Relaxed crystal structures

BaBe2P2 (P-3m1), relaxed in r2SCAN+rVV10:
{"group": "P-3m1", "cell": {"a": 3.851, "c": 7.275}, "sites": [["Ba", "1a", 0, 0, 0], ["Be", "2d", "1/3", "2/3", 0.6125], ["P", "2d", "1/3", "2/3", 0.3061]]}

BaBe2P2 (I4/mmm), relaxed in r2SCAN+rVV10:
{"group": "I4/mmm", "cell": {"a": 3.738, "c": 12.814}, "sites": [["Ba", "2a", 0, 0, 0], ["Be", "4d", 0, 0.5, 0.25], ["P", "4e", 0, 0, 0.3467]]}

Ba2BeP2 (Ibam), relaxed in r2SCAN+rVV10:
{"group": "Ibam", "cell": {"a": 6.647, "b": 13.023, "c": 6.109}, "sites": [["Ba", "8j", 0.1952, 0.3609, 0], ["Be", "4a", 0, 0, 0.25], ["P", "8j", 0.1817, 0.0976, 0]]}

BaSe3 (P-421m), relaxed in r2SCAN+rVV10:
{"group": "P-42_1m", "cell": {"a": 7.298, "c": 4.231}, "sites": [["Ba", "2a", 0, 0, 0], ["Se", "2c", 0, 0.5, 0.171], ["Se", "4e", 0.1916, 0.6916, 0.485]]}

BaBe2As2 (I4/mmm), relaxed in r2SCAN+rVV10:
{"group": "I4/mmm", "cell": {"a": 3.855, "c": 13.162}, "sites": [["Ba", "2a", 0, 0, 0], ["Be", "4d", 0, 0.5, 0.25], ["As", "4e", 0, 0, 0.3496]]}

Ba2MgBe3P4 (C222), relaxed in r2SCAN+rVV10:
{"group": "C222", "cell": {"a": 5.488, "b": 12.919, "c": 5.486}, "sites": [["Ba", "4k", 0.25, 0.25, 0.7494], ["Mg", "2a", 0, 0, 0], ["Be", "2b", 0, 0.5, 0], ["Be", "2c", 0.5, 0, 0.5], ["Be", "2d", 0, 0, 0.5], ["P", "8l", 0.2661, 0.1001, 0.2662]]}

Ba2BeP2 (Pmmn), relaxed in r2SCAN+rVV10:
{"group": "Pmmn", "origin": 2, "cell": {"a": 4.099, "b": 8.428, "c": 7.789}, "sites": [["Ba", "4e", 0.25, 0.0243, 0.7719], ["Be", "2a", 0.25, 0.25, 0.3942], ["P", "2a", 0.25, 0.25, 0.1242], ["P", "2b", 0.25, 0.75, 0.4642]]}

Ba2BeP2 (Pnma), relaxed in r2SCAN+rVV10:
{"group": "Pnma", "cell": {"a": 7.01, "b": 8.512, "c": 9.035}, "sites": [["Ba", "8d", 0.7877, -0.0254, 0.1253], ["Be", "4c", 0.4518, 0.25, 0.1356], ["P", "4c", 0.1328, 0.25, 0.1633], ["P", "4c", 0.5789, 0.25, 0.9216]]}
